Relaxed structures from a DFT study of Ga on Hf's site near the interface of amorphous HfO2 on amorphous InGaZn4O7

They can include metastable forms and reference structures, such as a clean host or a free molecule. Learned potentials proposed many of the starting structures, and made any amorphous part.

A periodic cell (Ga12Hf39In11O157Zn44, net moment 1 μB), relaxed in r2SCAN:
263
Lattice="11 0 0 0 11 0 0 0 26.5684" pbc="T T T"
O 4.375 8.618 0.143
O 10.942 7.114 0.537
O 2.938 6.483 0.663
In 1.459 2.498 0.839
O 9.716 9.493 0.85
O 6.768 8.969 0.906
Zn 0.167 10.769 1.043
Zn 7.336 7.106 1.104
O 6.171 5.545 1.318
Zn 5.897 1.79 1.416
O 1.277 4.465 1.471
Zn 2.853 8.365 1.459
O 5.155 10.977 1.517
O 1.847 9.951 1.555
In 7.989 10.511 1.566
O 10.855 1.562 2.022
Zn 4.419 6.017 1.964
Zn 3.32 0.057 2.169
Zn 10.164 7.923 2.165
O 7.799 1.436 2.304
O 2.619 1.859 2.477
Zn 5.537 9.142 2.496
O 5.401 3.229 2.584
O 8.897 4.12 2.68
Zn 6.921 4.362 2.698
Ga 9.298 2.355 2.773
O 8.423 7.251 2.776
O 4.245 7.799 2.879
Zn 1.466 5.163 3.219
O 3.448 5.416 3.609
O 0.113 6.503 3.646
O 7.048 9.954 3.573
Zn 0.984 1.834 3.719
In 3.735 3.209 3.74
O 10.257 9.167 3.902
O 3.991 10.582 4.02
In 9.046 5.707 4.122
Zn 5.793 0.233 4.383
Zn 8.206 8.677 4.438
O 9.959 1.875 4.514
O 1.717 3.52 4.451
O 7.091 4.878 4.627
Ga 3.63 7.045 4.598
O 2.193 8.345 4.581
Zn 10.142 10.934 4.709
Ga 0.402 7.95 4.762
O 5.029 2.058 5.039
O 1.264 0.292 5.104
Ga 2.737 10.027 5.171
Zn 6.367 3.36 5.477
O 8.281 7.194 5.671
O 5.054 7.374 5.717
Zn 1.051 4.68 5.933
O 10.053 4.957 5.865
Zn 9.564 3.065 6.105
Zn 6.533 6.139 6.103
O 8.903 10.394 6.102
O 2.38 6.084 6.278
O 6.014 10.846 6.388
O 0.09 7.932 6.571
Ga 1.175 1.346 6.657
O 7.771 2.419 6.738
Zn 5.373 8.981 6.744
Zn 4.674 1.305 6.775
Ga 7.698 0.501 6.934
O 0.454 2.993 6.95
O 5.35 4.493 6.883
O 3.307 9.485 6.881
In 9.474 6.564 7.332
O 2.851 1.125 7.4
Zn 10.207 9.568 7.362
Zn 3.713 5.294 7.486
Zn 2.005 7.66 7.542
O 0.086 0.312 7.733
O 7.629 5.521 7.97
O 6.358 8.336 8.347
In 6.581 3.645 8.423
O 5.228 2.01 8.522
Ga 2.68 10.454 8.462
O 7.718 0.266 8.749
O 9.404 8.387 8.741
Zn 0.641 3.866 8.754
O 10.658 5.535 8.758
O 1.467 9.087 8.823
O 2.607 4.145 8.889
O 3.502 6.891 8.852
Zn 3.316 2.36 9.233
Zn 4.649 8.346 9.449
Ga 0.25 0.921 9.478
Zn 5.786 0.517 9.595
In 6.753 6.441 9.618
O 4.223 10.248 9.573
O 2.06 0.761 9.833
In 7.717 9.329 9.8
O 10.738 2.591 9.921
O 5.352 4.883 10.028
In 10.943 8.923 10.286
Zn 8.289 1.359 10.433
O 7.372 3.113 10.413
O 10.111 10.857 10.4
In 3.295 5.494 10.454
Ga 10.3 5.884 10.505
O 8.439 6.093 10.903
O 6.077 7.982 10.858
O 0.568 7.103 11.035
O 4.026 2.134 11.08
O 6.933 10.978 11.097
Zn 5.565 3.347 11.372
In 3.365 0.007 11.509
O 8.941 8.825 11.505
Zn 8.431 4.238 11.657
O 10.434 4.543 11.781
Zn 10.811 2.616 11.91
O 1.615 9.802 11.902
O 2.293 4.59 12.095
O 3.72 6.898 12.082
Zn 2.071 7.946 12.119
Zn 9.358 10.601 12.237
O 9.089 1.59 12.3
Zn 2.699 2.642 12.516
O 4.722 9.746 12.533
Zn 8.288 7.346 12.567
Ga 5.173 7.962 12.559
Zn 6.352 10.801 12.944
Zn 0.636 5.392 13.13
O 0.998 1.822 13.202
O 5.167 4.027 13.168
O 3.752 0.945 13.462
O 6.513 7.024 13.455
O 8.207 4.09 13.587
Zn 3.507 5.113 13.61
Zn 1.017 10.886 13.55
O 6.535 1.622 13.78
O 1.371 7.183 13.75
Ga 8.274 2.255 13.871
O 9.554 6.631 13.899
O 10.208 9.989 13.864
Zn 6.5 5.061 14.053
Zn 10.706 8.131 14.303
O 7.16 9.585 14.26
O 2.966 3.239 14.448
Zn 4.056 10.336 14.633
Hf 4.805 2.282 14.691
O 0.061 4.228 14.697
O 4.477 8.34 14.721
O 2.071 9.952 14.936
Ga 1.271 2.86 15.131
O 9.272 1.456 15.186
Hf 9.36 5.193 15.339
O 3.149 5.887 15.38
Hf 2.563 7.804 15.355
Hf 8.714 10.342 15.352
Hf 6.519 7.849 15.532
O 7.322 5.908 15.642
O 4.752 0.751 16.046
O 5.186 3.847 15.993
O 0.635 8.006 16.13
O 8.454 8.366 16.124
O 0.876 1.309 16.179
O 8.232 3.736 16.224
O 7.509 0.453 16.553
O 10.238 10.04 16.595
O 1.894 3.554 16.854
Hf 1.254 10.288 16.864
O 5.351 6.578 16.983
O 5.868 9.119 17.002
Hf 3.469 4.783 17.067
O 9.837 6.037 17.113
O 2.884 8.817 17.149
Hf 8.734 2.038 17.226
Hf 6.643 4.714 17.375
Hf 10.089 8.038 17.452
Hf 5.827 0.097 17.674
O 2.078 0.735 18.026
O 10.238 3.542 18.075
Hf 4.458 7.958 18.166
O 10.153 1.036 18.318
O 7.261 2.882 18.334
O 2.989 6.283 18.344
Hf 0.908 2.403 18.366
O 4.901 4.284 18.479
O 0.369 9.395 18.606
O 7.689 5.857 18.737
O 8.767 8.683 18.918
O 7.484 0.324 19.011
O 4.715 9.898 18.963
O 5.078 1.512 19.205
Hf 9.563 5.148 19.194
O 2.28 3.803 19.296
O 0.262 6.857 19.311
Hf 9.336 10.636 19.573
O 5.612 7.44 19.814
Hf 4.17 3.253 20.065
Hf 1.826 5.679 20.101
Hf 7.199 2.018 20.341
Hf 7.644 7.703 20.284
O 0.637 1.999 20.427
O 8.645 3.663 20.39
Hf 1.052 8.782 20.368
O 2.366 10.36 20.48
Hf 4.348 10.986 20.559
O 10.94 4.693 20.731
O 2.713 7.598 20.658
O 8.975 1.145 20.86
O 8.959 6.419 20.944
O 10.856 10.348 21.034
O 5.875 3.441 21.104
O 3.338 1.684 21.186
O 3.585 5.056 21.189
O 8.321 9.527 21.279
O 6.152 0.523 21.427
Hf 10.061 2.757 21.514
Hf 4.671 7.364 21.658
Hf 1.57 0.749 21.79
O 4.678 9.447 21.882
O 10.934 7.991 22.048
O 6.685 7.989 22.15
O 1.386 5.939 22.314
Hf 10.193 5.903 22.483
O 5.737 5.89 22.649
O 7.787 2.516 22.668
Hf 6.56 10.041 22.716
Hf 9.854 9.861 22.823
O 10.84 1.18 22.904
O 1.725 3.273 22.931
O 1.652 9.728 22.948
Hf 6.521 4.067 22.981
Hf 2.951 4.698 23.137
O 10.284 3.936 23.178
O 8.262 5.481 23.45
O 3.556 7.261 23.358
Hf 1.531 7.724 23.432
O 4.606 3.486 23.632
O 8.261 10.874 23.559
O 2.347 1.01 23.757
O 8.822 8.254 23.763
Hf 7.086 7.076 24.089
O 5.702 0.586 24.227
Hf 0.529 2.478 24.462
O 10.953 6.726 24.46
O 6.029 8.885 24.505
Hf 7.742 1.508 24.639
O 10.779 9.666 24.694
Hf 4.045 1.886 24.847
Zn 9.123 4.136 24.888
O 2.455 5.664 24.871
O 7.169 3.575 24.982
Hf 1.828 10.441 24.955
O 9.536 2.087 25.08
O 5.582 6.116 25.261
O 2.144 8.426 25.254
Hf 3.892 7.165 25.474
O 2.374 2.908 25.578
Hf 9.843 8.097 25.625
O 10.966 4.11 25.722
O 3.638 0.024 25.754
O 8.177 7.011 25.903
O 0.806 0.866 26.037
Hf 5.538 10.185 26.061
O 7.263 0.395 26.311
Zn 5.894 4.399 26.27
O 5.085 2.604 26.377
Hf 1.081 5.633 26.404

A periodic cell (Ga12Hf39In11O157Zn44, charge +1), relaxed in r2SCAN:
263
Lattice="11 0 0 0 11 0 0 0 26.5684" pbc="T T T"
O 4.376 8.628 0.142
O 10.944 7.127 0.529
O 2.945 6.49 0.665
O 9.721 9.506 0.838
In 1.476 2.501 0.856
O 6.768 8.981 0.91
Zn 7.342 7.12 1.108
Zn 0.176 10.777 1.051
O 6.178 5.558 1.314
Zn 5.896 1.804 1.435
O 1.29 4.469 1.484
Zn 2.865 8.373 1.475
O 1.858 9.96 1.545
O 5.161 10.99 1.521
In 7.994 10.52 1.569
O 10.865 1.567 2.023
Zn 4.426 6.015 1.971
Zn 3.327 0.06 2.183
Zn 10.17 7.929 2.168
O 7.804 1.447 2.295
O 2.628 1.861 2.491
Zn 5.547 9.148 2.51
O 5.397 3.253 2.584
O 8.905 4.126 2.674
Zn 6.929 4.372 2.697
Ga 9.305 2.362 2.77
O 8.429 7.257 2.776
O 4.255 7.801 2.879
Zn 1.469 5.163 3.238
O 3.451 5.42 3.614
O 0.116 6.505 3.643
O 7.059 9.96 3.576
Zn 0.988 1.836 3.73
In 3.74 3.215 3.754
O 10.266 9.168 3.899
O 4.002 10.573 4.025
In 9.054 5.708 4.121
Zn 5.801 0.233 4.391
Zn 8.214 8.676 4.441
O 9.963 1.875 4.511
O 1.723 3.52 4.463
O 7.101 4.875 4.627
Ga 3.639 7.047 4.599
O 2.2 8.341 4.582
Zn 10.147 10.934 4.706
Ga 0.408 7.949 4.764
O 5.039 2.054 5.04
O 1.271 0.289 5.11
Ga 2.743 10.023 5.176
Zn 6.378 3.357 5.476
O 8.289 7.19 5.672
O 5.063 7.37 5.718
Zn 1.055 4.67 5.949
O 10.06 4.951 5.865
Zn 9.569 3.06 6.106
Zn 6.541 6.134 6.102
O 8.912 10.393 6.102
O 2.383 6.075 6.289
O 6.021 10.842 6.395
O 0.095 7.926 6.573
Ga 1.18 1.335 6.668
O 7.778 2.412 6.744
Zn 5.385 8.977 6.739
Zn 4.678 1.302 6.776
Ga 7.706 0.496 6.937
O 5.361 4.485 6.887
O 3.314 9.477 6.884
O 0.452 2.978 6.963
In 9.483 6.551 7.33
O 2.858 1.117 7.41
Zn 10.206 9.558 7.356
Zn 3.72 5.278 7.484
Zn 2.008 7.642 7.544
O 0.107 0.288 7.749
O 7.642 5.505 7.973
O 6.369 8.321 8.344
In 6.597 3.628 8.419
O 5.237 2 8.526
Ga 2.688 10.438 8.463
O 9.412 8.374 8.742
O 7.731 0.252 8.753
Zn 0.646 3.848 8.767
O 10.667 5.522 8.763
O 1.491 9.058 8.84
O 2.614 4.126 8.892
O 3.512 6.867 8.861
Zn 3.324 2.341 9.232
Zn 4.652 8.329 9.428
Ga 0.264 0.902 9.491
Zn 5.802 0.501 9.583
In 6.755 6.422 9.612
O 4.239 10.232 9.572
O 2.074 0.737 9.844
In 7.722 9.312 9.794
O 10.768 2.57 9.955
O 5.362 4.861 10.042
In 10.946 8.901 10.274
Zn 8.302 1.337 10.445
O 7.384 3.087 10.417
O 10.124 10.838 10.415
In 3.304 5.465 10.453
Ga 10.294 5.867 10.505
O 8.435 6.071 10.908
O 6.072 7.963 10.85
O 4.03 2.115 11.085
O 0.553 7.087 11.062
O 6.937 10.961 11.101
Zn 5.576 3.318 11.366
O 8.937 8.806 11.507
In 3.389 10.983 11.498
Zn 8.435 4.211 11.658
O 10.431 4.524 11.783
Zn 10.819 2.6 11.942
O 1.629 9.785 11.901
O 2.295 4.554 12.099
O 3.717 6.862 12.108
Zn 2.07 7.925 12.12
Zn 9.355 10.573 12.241
O 9.105 1.564 12.326
Zn 2.713 2.611 12.528
Ga 5.179 7.935 12.536
Zn 8.284 7.325 12.559
O 4.722 9.72 12.557
Zn 6.359 10.784 12.942
Zn 0.637 5.378 13.108
O 5.181 3.99 13.176
O 0.989 1.82 13.293
O 3.75 0.929 13.464
O 6.509 7.006 13.454
Zn 1.021 10.855 13.515
O 8.215 4.063 13.593
Zn 3.529 5.091 13.592
O 6.555 1.592 13.807
O 1.368 7.153 13.76
Ga 8.296 2.228 13.902
O 9.537 6.612 13.906
O 10.207 9.967 13.879
Zn 6.509 5.048 14.029
Zn 10.697 8.1 14.289
O 7.15 9.559 14.263
O 2.99 3.227 14.459
Zn 4.048 10.303 14.611
Hf 4.821 2.261 14.7
O 0.047 4.221 14.679
O 4.468 8.303 14.737
O 2.059 9.877 14.89
Ga 1.289 2.9 15.102
O 9.306 1.436 15.225
Hf 9.336 5.159 15.326
Hf 2.586 7.732 15.337
Hf 8.697 10.318 15.347
O 3.151 5.828 15.383
Hf 6.507 7.826 15.534
O 7.303 5.881 15.638
O 4.731 0.713 16.043
O 5.163 3.805 16.036
O 0.629 8.008 16.144
O 8.435 8.343 16.13
O 1.021 1.194 16.231
O 8.209 3.697 16.23
O 7.471 0.448 16.512
O 10.205 10.005 16.617
O 1.803 3.571 16.837
Hf 1.211 10.087 16.785
O 5.342 6.572 16.987
O 5.862 9.106 17.012
Hf 3.434 4.748 17.094
O 9.81 6.018 17.093
O 2.878 8.792 17.131
Hf 8.675 1.998 17.252
O 1.929 0.975 17.422
Hf 6.627 4.72 17.379
Hf 10.05 7.993 17.474
Hf 5.806 0.087 17.659
O 10.204 3.577 18.098
Hf 4.455 7.947 18.173
O 10.182 1.059 18.302
O 2.968 6.289 18.33
Hf 0.817 2.509 18.436
O 7.251 2.93 18.368
O 4.888 4.31 18.499
O 0.395 9.377 18.608
O 7.678 5.9 18.74
O 8.761 8.71 18.915
O 7.52 0.405 18.952
O 4.682 9.91 18.954
O 5.036 1.521 19.176
Hf 9.537 5.193 19.227
O 2.279 3.837 19.263
O 0.205 6.832 19.274
Hf 9.338 10.658 19.576
O 5.603 7.461 19.819
Hf 4.172 3.286 20.086
Hf 1.803 5.711 20.102
Hf 7.633 7.732 20.292
O 0.634 2.038 20.436
Hf 7.207 2.057 20.351
O 8.634 3.706 20.421
Hf 1.074 8.844 20.392
O 2.347 10.443 20.416
Hf 4.348 0.013 20.555
O 2.707 7.625 20.634
O 10.939 4.703 20.74
O 8.982 1.18 20.845
O 8.95 6.454 20.958
O 10.854 10.393 21.033
O 5.87 3.459 21.116
O 3.34 1.713 21.193
O 3.562 5.068 21.186
O 8.321 9.561 21.259
O 6.162 0.541 21.396
Hf 10.041 2.793 21.552
Hf 4.67 7.394 21.667
Hf 1.573 0.785 21.814
O 4.661 9.481 21.883
O 10.936 8.025 22.036
O 6.676 8.033 22.151
O 1.378 5.97 22.309
Hf 10.182 5.939 22.509
O 5.746 5.917 22.628
O 7.802 2.547 22.662
Hf 6.543 10.082 22.729
Hf 9.846 9.882 22.82
O 10.838 1.211 22.91
O 1.712 3.287 22.935
O 1.68 9.753 22.909
Hf 6.525 4.098 22.992
Hf 2.935 4.719 23.142
O 10.278 3.975 23.2
O 3.547 7.268 23.352
Hf 1.524 7.753 23.434
O 8.254 5.507 23.458
O 8.259 10.901 23.55
O 4.601 3.521 23.637
O 2.356 1.032 23.759
O 8.823 8.277 23.754
Hf 7.083 7.108 24.093
O 5.706 0.612 24.208
O 10.943 6.75 24.448
Hf 0.527 2.498 24.486
O 6.024 8.911 24.503
Hf 7.742 1.525 24.652
O 10.802 9.669 24.666
Hf 4.053 1.913 24.854
Zn 9.122 4.158 24.911
O 2.44 5.683 24.873
O 7.173 3.592 24.982
Hf 1.843 10.464 24.953
O 9.537 2.103 25.087
O 5.582 6.13 25.246
O 2.156 8.45 25.244
Hf 3.888 7.176 25.478
O 2.377 2.925 25.588
Hf 9.845 8.121 25.628
O 10.963 4.127 25.734
O 3.646 0.046 25.753
O 8.177 7.039 25.899
O 0.812 0.876 26.034
Hf 5.538 10.196 26.076
O 7.271 0.397 26.303
Zn 5.899 4.418 26.275
O 5.103 2.614 26.377
Hf 1.088 5.639 26.427

A periodic cell (Ga12Hf39In11O157Zn44, charge -1), relaxed in r2SCAN:
263
Lattice="11 0 0 0 11 0 0 0 26.5684" pbc="T T T"
O 4.39 8.622 0.192
O 10.977 7.114 0.569
O 2.958 6.49 0.683
In 1.452 2.517 0.829
O 6.784 8.957 0.923
O 9.725 9.487 0.877
Zn 0.169 10.773 1.034
Zn 7.348 7.093 1.113
O 6.175 5.539 1.332
Zn 5.917 1.778 1.424
O 1.318 4.476 1.474
Zn 2.852 8.357 1.488
O 1.847 9.944 1.547
O 5.168 10.97 1.544
In 8.001 10.495 1.601
O 10.848 1.567 2.014
Zn 4.427 6.007 1.982
Zn 3.321 0.054 2.15
Zn 10.163 7.919 2.179
O 7.795 1.423 2.338
O 2.617 1.853 2.46
Zn 5.539 9.12 2.499
O 5.398 3.223 2.58
O 8.894 4.112 2.68
Zn 6.92 4.349 2.701
Ga 9.296 2.348 2.78
O 8.424 7.244 2.784
O 4.249 7.784 2.904
Zn 1.469 5.162 3.222
O 3.45 5.401 3.619
O 7.042 9.94 3.582
Zn 0.983 1.821 3.697
In 3.728 3.196 3.729
O 0.106 6.482 3.654
O 10.251 9.155 3.907
O 3.975 10.573 4.009
In 9.031 5.703 4.121
Zn 5.776 0.223 4.362
O 1.711 3.506 4.436
O 9.953 1.859 4.516
Zn 8.207 8.695 4.481
O 7.079 4.866 4.628
Ga 3.614 7.027 4.612
O 2.18 8.33 4.56
Zn 10.138 10.921 4.72
Ga 0.394 7.935 4.759
O 5.023 2.041 5.02
O 1.247 0.272 5.063
Ga 2.721 10.013 5.154
Zn 6.36 3.34 5.466
O 8.255 7.183 5.669
O 5.032 7.35 5.739
Zn 1.028 4.674 5.907
O 10.027 4.944 5.859
Zn 9.544 3.05 6.102
Zn 6.513 6.12 6.103
O 8.87 10.35 6.082
O 2.361 6.08 6.259
O 5.989 10.822 6.367
Ga 1.161 1.335 6.612
O 0.07 7.908 6.56
O 7.75 2.396 6.714
Zn 4.663 1.288 6.757
Zn 5.34 8.968 6.751
Ga 7.673 0.478 6.907
O 0.448 2.983 6.9
O 5.309 4.467 6.862
O 3.273 9.454 6.864
O 2.836 1.096 7.333
In 9.439 6.558 7.324
Zn 10.199 9.543 7.364
Zn 3.685 5.288 7.47
Zn 1.98 7.653 7.533
O 0.048 0.303 7.661
O 7.579 5.517 7.951
In 6.524 3.642 8.417
O 6.317 8.337 8.359
Ga 2.64 10.442 8.432
O 5.188 1.992 8.508
O 7.677 0.26 8.718
Zn 0.601 3.849 8.701
O 10.636 5.528 8.72
O 9.377 8.361 8.728
O 1.408 9.082 8.786
O 2.565 4.135 8.859
O 3.475 6.897 8.851
Zn 3.279 2.349 9.211
Ga 0.192 0.909 9.414
Zn 4.613 8.366 9.485
Zn 5.71 0.509 9.621
In 6.7 6.449 9.597
O 4.156 10.251 9.568
O 2.005 0.771 9.74
O 10.578 2.573 9.75
In 7.701 9.337 9.783
O 5.308 4.878 10.006
Zn 8.239 1.379 10.335
In 10.928 8.905 10.304
O 10.068 10.826 10.327
O 7.302 3.125 10.39
In 3.267 5.476 10.426
Ga 10.248 5.864 10.46
O 8.399 6.101 10.863
O 6.057 7.978 10.873
O 0.528 7.051 11.028
O 3.974 2.136 11.064
O 6.9 10.975 11.071
Zn 5.511 3.333 11.38
In 3.211 0.068 11.515
O 8.906 8.838 11.484
Zn 8.368 4.256 11.626
Zn 10.759 2.583 11.746
O 10.384 4.504 11.724
O 1.567 9.716 11.818
Zn 2.106 7.912 12.034
O 2.241 4.611 12.065
O 3.731 6.861 12.076
O 9.021 1.625 12.173
Zn 9.331 10.646 12.181
O 1.079 1.5 12.545
Zn 2.602 2.676 12.525
Zn 8.21 7.366 12.523
O 4.636 9.766 12.464
Ga 5.136 7.993 12.573
Zn 6.265 10.811 12.906
Zn 0.592 5.458 13.024
O 5.071 4.042 13.162
O 3.726 0.957 13.478
O 8.123 4.121 13.546
O 6.463 7.028 13.481
Zn 0.977 10.841 13.508
Zn 3.451 5.154 13.568
O 6.426 1.665 13.67
Ga 8.167 2.274 13.728
O 1.388 7.244 13.691
O 9.512 6.687 13.818
O 10.189 9.966 13.783
Zn 6.418 5.036 14.126
Zn 10.712 8.14 14.239
O 7.103 9.622 14.257
O 2.81 3.209 14.465
Hf 4.732 2.307 14.667
O 0.094 4.485 14.688
O 4.453 8.409 14.696
Zn 4.04 10.387 14.657
O 9.174 1.352 14.912
O 2.029 10.062 14.987
Hf 9.332 5.332 15.334
O 3.119 5.921 15.331
Hf 2.535 7.837 15.313
Hf 8.722 10.315 15.296
Ga 1.251 3.285 15.471
Hf 6.493 7.853 15.533
O 7.305 5.899 15.693
O 5.272 3.905 15.932
O 4.86 0.806 16.034
O 0.625 7.93 16.081
O 8.474 8.351 16.087
O 8.414 3.721 16.156
O 0.261 2.015 16.358
O 10.325 10.091 16.514
O 7.747 0.422 16.678
O 5.221 6.678 16.883
Hf 9.181 2.014 16.961
O 5.932 9.158 17.004
Hf 1.332 10.293 16.986
O 2.113 3.753 17.051
Hf 3.687 5.002 17.088
O 9.839 6.082 17.138
O 2.869 8.819 17.147
Hf 6.804 4.473 17.399
Hf 10.091 8.079 17.399
Hf 5.96 0.142 17.675
O 2.056 0.796 17.964
O 7.447 2.704 18.227
O 10.313 3.606 18.227
Hf 4.49 8.04 18.178
O 10.169 1.001 18.443
Hf 0.986 2.425 18.441
O 5.014 4.243 18.48
O 3.107 6.337 18.487
O 0.407 9.337 18.594
O 7.691 5.712 18.706
O 8.813 8.64 18.936
O 4.693 9.981 18.895
O 7.397 0.137 19.163
O 5.155 1.554 19.223
Hf 9.589 5.166 19.247
O 0.329 6.825 19.399
O 2.297 3.785 19.51
Hf 9.312 10.626 19.61
O 5.655 7.497 19.823
Hf 4.218 3.257 20.095
Hf 1.847 5.663 20.207
Hf 7.221 1.994 20.256
O 8.622 3.654 20.429
Hf 7.672 7.759 20.355
Hf 1.054 8.757 20.399
O 0.614 1.988 20.502
O 2.386 10.332 20.522
Hf 4.374 10.986 20.555
O 10.909 4.7 20.837
O 2.69 7.599 20.822
O 8.945 1.125 20.896
O 8.94 6.425 20.987
O 5.933 3.401 21.137
O 10.856 10.317 21.052
O 3.364 1.672 21.175
O 3.691 5.112 21.252
O 8.346 9.507 21.332
O 6.144 0.555 21.48
Hf 10.014 2.741 21.567
Hf 4.705 7.315 21.674
Hf 1.583 0.74 21.792
O 4.705 9.437 21.863
O 10.959 7.948 22.083
O 6.69 8.001 22.205
O 1.433 5.885 22.372
Hf 10.213 5.888 22.521
O 5.825 5.87 22.679
O 7.913 2.523 22.761
Hf 6.545 10.071 22.753
Hf 9.896 9.849 22.871
O 10.86 1.141 22.952
O 1.798 3.25 22.955
Hf 6.595 4.035 22.996
O 1.614 9.712 22.981
O 10.339 3.906 23.244
Hf 3.02 4.673 23.182
O 3.636 7.261 23.397
Hf 1.602 7.7 23.42
O 8.319 5.462 23.497
O 8.286 10.847 23.6
O 4.675 3.461 23.652
O 2.388 0.978 23.763
O 8.873 8.221 23.79
Hf 7.117 7.066 24.109
O 5.736 0.559 24.256
Hf 0.569 2.47 24.465
O 0.024 6.717 24.503
O 6.037 8.864 24.55
Hf 7.803 1.494 24.683
O 10.783 9.682 24.763
Hf 4.07 1.864 24.857
Zn 9.166 4.113 24.938
O 2.527 5.652 24.901
O 7.208 3.562 25.03
Hf 1.843 10.427 24.972
O 9.583 2.066 25.152
O 5.619 6.109 25.289
O 2.183 8.414 25.252
Hf 3.942 7.175 25.503
O 2.415 2.896 25.576
Hf 9.879 8.081 25.65
O 3.662 0.01 25.773
O 0.018 4.09 25.766
O 8.21 7 25.931
O 0.846 0.867 26.055
Hf 5.562 10.177 26.089
Zn 5.912 4.383 26.283
O 7.28 0.391 26.354
O 5.105 2.586 26.389
Hf 1.119 5.648 26.404
